Relaxed point defects in Ti3CuN (Cmcm)

Each is one defect in a periodic cell, named by the atoms that it adds and removes. Nearby atoms may have rearranged, and its site needn't be the most stable one. Unless it was free, the lattice is the bulk crystal's, which may come from another functional.

One N vacancy (Cu16N15Ti48), relaxed in r2SCAN:
79
Lattice="6.0896 0 -8.1913 0 0 -16.3826 0 10.4575 0" pbc="T T T"
Cu 4.578 2.603 -22.521
Ti 4.57 5.736 -22.524
Ti 4.565 9.121 -20.873
N 4.567 5.229 -20.476
Ti 4.563 1.328 -20.059
Ti 3.045 6.561 -20.067
Cu 3.032 2.629 -18.425
Ti 4.562 4.714 -18.43
Cu 4.568 7.868 -18.43
Ti 3.013 9.949 -18.421
Ti 1.541 1.344 -16.788
Ti 4.565 1.33 -16.793
Ti 3.045 6.561 -16.792
N 3.053 0 -16.383
N 1.523 5.229 -16.383
N 4.567 5.229 -16.383
Ti 0 3.893 -15.986
Ti 3.045 3.896 -15.973
Ti 1.541 9.113 -15.977
Ti 4.565 9.127 -15.972
Cu 0 7.847 -14.35
Ti 0 0.528 -14.288
Ti 3.013 0.508 -14.344
Cu 1.511 2.603 -14.33
Cu 4.568 2.59 -14.335
Ti 1.519 5.736 -14.333
Ti 4.562 5.744 -14.335
Cu 3.032 7.828 -14.34
Ti 0 3.898 -12.69
Ti 3.045 3.897 -12.699
Ti 1.525 9.121 -12.681
Ti 4.563 9.13 -12.707
N 3.045 0 -12.287
N 1.523 5.229 -12.284
N 4.567 5.229 -12.29
N 0 10.453 -12.269
Ti 1.527 1.328 -11.867
Ti 4.565 1.336 -11.893
Ti 0 6.561 -11.881
Ti 3.044 6.561 -11.875
Cu 0 2.636 -10.237
Cu 3.058 2.629 -10.234
Ti 1.528 4.714 -10.239
Ti 4.57 4.722 -10.241
Cu 1.521 7.868 -10.239
Cu 4.578 7.855 -10.244
Ti 0 9.948 -10.234
Ti 3.077 9.949 -10.23
Ti 1.525 1.33 -8.601
Ti 4.548 1.344 -8.597
Ti 0 6.559 -8.603
Ti 3.045 6.561 -8.601
N 0 0 -8.191
N 3.036 0 -8.191
N 1.522 5.229 -8.191
N 4.567 5.229 -8.191
Ti 0 3.899 -7.779
Ti 3.045 3.896 -7.782
Ti 1.525 9.127 -7.781
Ti 4.548 9.113 -7.786
Ti 3.077 0.508 -6.153
Ti 0 0.51 -6.149
Cu 1.521 2.59 -6.144
Ti 1.528 5.744 -6.144
Cu 0 7.822 -6.146
Cu 3.058 7.828 -6.149
Ti 0 3.897 -4.502
Ti 3.044 3.897 -4.507
Ti 1.527 9.13 -4.515
N 0 0.004 -4.114
N 3.045 0 -4.096
N 1.523 5.229 -4.098
Ti 1.525 1.336 -3.701
Ti 0 6.56 -3.693
Cu 1.511 7.855 -2.053
Ti 0 9.929 -2.095
Cu 0 2.611 -2.032
Ti 1.519 4.722 -2.05
Ti 0 6.565 -0.397
